Relaxed crystal structures

InGe2Bi (I-42d), relaxed in r2SCAN+rVV10:
{"group": "I-42d", "cell": {"a": 6.231, "c": 12.517}, "sites": [["In", "4a", 0, 0, 0], ["Ge", "8d", 0.2345, 0.25, 0.125], ["Bi", "4b", 0, 0, 0.5]]}

AlGe2Bi (I-42d), relaxed in r2SCAN+rVV10:
{"group": "I-42d", "cell": {"a": 6.014, "c": 12.192}, "sites": [["Al", "4a", 0, 0, 0], ["Ge", "8d", 0.2126, 0.25, 0.125], ["Bi", "4b", 0, 0, 0.5]]}

AlGe2As (I-42d), relaxed in r2SCAN+rVV10:
{"group": "I-42d", "cell": {"a": 5.731, "c": 11.414}, "sites": [["Al", "4a", 0, 0, 0], ["Ge", "8d", 0.2502, 0.25, 0.125], ["As", "4b", 0, 0, 0.5]]}

AlGe2Bi (Cc), relaxed in r2SCAN+rVV10:
{"group": "Cc", "cell": {"a": 8.528, "b": 8.526, "c": 7.324, "beta": 125.1}, "sites": [["Al", "4a", 0, 0.1448, 0], ["Ge", "4a", 0.0409, 0.3953, 0.5011], ["Ge", "4a", 0.1454, 0.375, 0.2504], ["Bi", "4a", 0.1479, 0.1263, 0.7506]]}
